Relaxed structures: Fddd Ag2SeO4(011) on Amm2 BaTiO3(010)

1 cell of Ag2SeO4(011) on 2 of BaTiO3(010), with [100] along [001]; the film is strained by −4.2% and −4.6% in the plane and +7.2% along its normal. The learned potential PET-MAD placed the film on the substrate, for up to three pairs of terminations. DFT then relaxed up to 6 Å on each side of the interface, with the rest of the substrate held and the rest of the film rigid, and the same atoms of each slab alone.

The interface (24 Ag, 14 Ba, 90 O, 12 Se and 14 Ti atoms), relaxed in r2SCAN+rVV10:
154
Lattice="0 5.6833 0 -7.9432 0 0 0 0 60.48" pbc="T T F"
O -5.959 1.417 7.856
O -1.988 1.417 7.856
Ba -7.94 0.006 8.915
Ba -3.968 0.006 8.915
O -3.977 3.015 9.013
O -0.005 3.015 9.013
Ti -5.948 2.628 9.098
Ti -1.976 2.628 9.098
O -5.961 4.432 10.399
O -1.989 4.432 10.399
O -5.957 1.513 10.518
O -1.985 1.513 10.518
O -3.975 0.065 11.848
O -0.003 0.065 11.848
Ti -5.951 5.599 11.845
Ti -1.98 5.599 11.845
Ba -7.94 2.854 11.898
Ba -3.969 2.854 11.898
O -5.957 1.513 13.308
O -1.986 1.513 13.308
O -5.957 4.354 13.262
O -1.986 4.354 13.262
Ba -3.972 0.007 14.702
Ba 0 0.007 14.702
Ti -5.957 2.783 14.702
Ti -1.986 2.783 14.702
O -3.972 2.919 14.702
O 0 2.919 14.702
O -5.957 1.513 16.096
O -1.986 1.513 16.096
O -5.957 4.354 16.142
O -1.986 4.354 16.142
O -3.972 0.078 17.536
O 0 0.078 17.536
Ba -3.972 2.849 17.536
Ba 0 2.849 17.536
Ti -5.957 5.625 17.536
Ti -1.986 5.625 17.536
O -5.957 4.354 18.93
O -1.986 4.354 18.93
O -5.957 1.513 18.977
O -1.986 1.513 18.977
Ba -3.972 0.007 20.37
Ba 0 0.007 20.37
Ti -5.957 2.783 20.37
Ti -1.986 2.783 20.37
O -3.972 2.919 20.37
O 0 2.919 20.37
O -5.954 1.512 21.753
O -1.982 1.513 21.754
O -5.95 4.343 21.826
O -1.982 4.345 21.825
O -7.915 0.058 23.219
O -3.95 0.066 23.205
Ba -3.98 2.841 23.208
Ba -0.008 2.838 23.179
Ti -5.991 5.606 23.215
Ti -2.045 5.606 23.216
O -5.939 1.492 24.602
O -1.988 1.491 24.604
O -5.93 4.392 24.645
O -2.001 4.389 24.64
O -7.938 2.924 25.935
Ti -5.99 2.683 26.01
Ti -1.965 2.684 26.007
O -3.96 2.921 26.045
Ba -0.009 5.626 25.992
Ba -3.994 5.636 26.137
O -5.991 1.495 27.332
O -1.918 1.5 27.335
O -6.044 4.309 27.692
O -1.843 4.377 27.695
Ag -3.886 2.171 28.493
Ag -7.883 1.447 28.634
O -3.822 5.477 29.051
Se -2.338 4.772 29.226
Se -6.339 4.208 29.318
O -7.842 3.564 29.536
O -1.388 0.154 30.058
O -5.293 3.215 30.123
O -6.406 5.682 30.062
O -2.525 3.424 30.178
Ag -4.551 1.004 31.071
Ag -0.707 2.24 31.279
Ag -4.037 3.968 32.001
Ag -0.102 5.013 31.971
O -6.602 1.293 32.446
O -2.723 1.866 32.432
O -0.141 3.143 33.645
O -4.082 5.622 33.635
Se -2.742 0.903 33.78
Se -6.708 2.245 33.793
O -1.364 0.008 33.929
O -5.363 3.204 33.941
O -6.826 1.344 35.19
O -2.849 1.789 35.189
Ag -1.559 3.81 35.43
Ag -5.511 5.051 35.45
Ag -0.821 0.937 36.46
Ag -4.775 2.182 36.482
O -3.484 4.202 36.724
O -7.453 4.645 36.723
O -4.965 0.301 37.985
O -0.963 2.78 37.975
Se -7.567 3.745 38.121
Se -3.589 5.087 38.133
O -2.245 0.362 38.281
O -6.189 2.85 38.27
O -3.708 4.186 39.53
O -7.674 4.631 39.53
Ag -6.384 0.968 39.771
Ag -2.392 2.21 39.79
Ag -5.645 3.779 40.801
Ag -1.657 5.023 40.822
O -0.366 1.361 41.065
O -4.334 1.803 41.063
O -1.847 3.143 42.326
O -5.788 5.622 42.316
Se -4.449 0.903 42.461
Se -0.471 2.245 42.474
O -3.071 0.008 42.61
O -7.07 3.204 42.622
O -0.59 1.344 43.871
O -4.556 1.789 43.87
Ag -3.265 3.81 44.111
Ag -7.217 5.051 44.131
Ag -2.527 0.937 45.141
Ag -6.482 2.182 45.163
O -5.191 4.202 45.405
O -1.216 4.645 45.404
O -6.672 0.301 46.666
O -2.67 2.78 46.656
Se -1.331 3.745 46.802
Se -5.296 5.087 46.815
O -3.952 0.362 46.962
O -7.896 2.85 46.951
O -5.373 4.143 48.178
O -1.44 4.681 48.169
Ag -0.04 1.008 48.523
Ag -3.985 2.153 48.548
Ag -7.321 3.86 49.477
Ag -3.345 4.962 49.505
O -5.934 1.895 49.848
O -1.963 1.245 49.855
O -3.382 3.142 51.094
O -7.358 5.675 51.066
Se -6.055 0.994 51.244
Se -2.074 2.144 51.255
O -4.691 0.041 51.359
O -0.71 3.099 51.354
Ag -5.427 3.844 52.17
Ag -1.445 4.974 52.174
O -2.217 1.239 52.618
O -6.207 1.896 52.609

The strained slab of Fddd Ag2SeO4(011) alone (24 Ag, 48 O and 12 Se atoms), relaxed in r2SCAN+rVV10:
84
Lattice="0 5.6833 0 -7.9432 0 0 0 0 38.4" pbc="T T F"
O -1.841 4.063 6.894
O -5.824 4.692 6.886
Ag -6.592 0.97 7.319
Ag -2.606 2.097 7.325
O -3.35 0.217 8.164
O -7.33 2.849 8.16
Se -5.967 3.801 8.255
Se -1.987 4.949 8.267
O -4.65 2.819 8.431
O -0.674 0.253 8.453
O -6.08 4.71 9.647
O -2.101 4.034 9.653
Ag -4.703 1 9.991
Ag -0.722 2.064 10.017
Ag -4.06 3.808 10.951
Ag -0.066 4.932 10.978
O -6.616 1.275 11.328
O -2.683 1.8 11.318
O -0.153 3.104 12.549
O -4.094 5.583 12.538
Se -2.755 0.864 12.684
Se -6.72 2.206 12.697
O -5.376 3.165 12.844
O -1.377 5.652 12.833
O -6.839 1.305 14.094
O -2.861 1.75 14.093
Ag -1.571 3.771 14.334
Ag -5.523 5.012 14.354
Ag -0.833 0.898 15.364
Ag -4.788 2.142 15.385
O -3.496 4.163 15.628
O -7.465 4.606 15.627
O -4.978 0.262 16.889
O -0.976 2.741 16.879
Se -7.579 3.706 17.024
Se -3.602 5.048 17.037
O -2.257 0.323 17.185
O -6.202 2.811 17.173
O -3.72 4.146 18.434
O -7.686 4.592 18.433
Ag -6.396 0.929 18.674
Ag -2.405 2.171 18.694
Ag -5.658 3.739 19.704
Ag -1.669 4.984 19.726
O -0.378 1.321 19.968
O -4.347 1.764 19.967
O -1.86 3.104 21.23
O -5.801 5.583 21.219
Se -4.461 0.864 21.365
Se -0.483 2.206 21.378
O -7.082 3.165 21.525
O -3.083 5.652 21.514
O -0.602 1.305 22.775
O -4.568 1.75 22.774
Ag -3.278 3.771 23.015
Ag -7.23 5.012 23.035
Ag -2.539 0.898 24.045
Ag -6.494 2.142 24.066
O -5.203 4.163 24.309
O -1.228 4.606 24.308
O -6.684 0.262 25.57
O -2.682 2.741 25.56
Se -1.343 3.706 25.705
Se -5.308 5.048 25.718
O -3.964 0.323 25.866
O -7.908 2.811 25.854
O -5.386 4.104 27.082
O -1.452 4.642 27.073
Ag -0.052 0.969 27.427
Ag -3.997 2.114 27.451
Ag -7.333 3.821 28.381
Ag -3.358 4.923 28.409
O -1.975 1.206 28.759
O -5.947 1.856 28.752
O -3.395 3.103 29.998
O -7.371 5.636 29.97
Se -6.068 0.955 30.148
Se -2.087 2.105 30.159
O -4.703 0.002 30.263
O -0.723 3.059 30.258
Ag -5.44 3.804 31.074
Ag -1.458 4.935 31.078
O -2.23 1.2 31.522
O -6.22 1.857 31.513
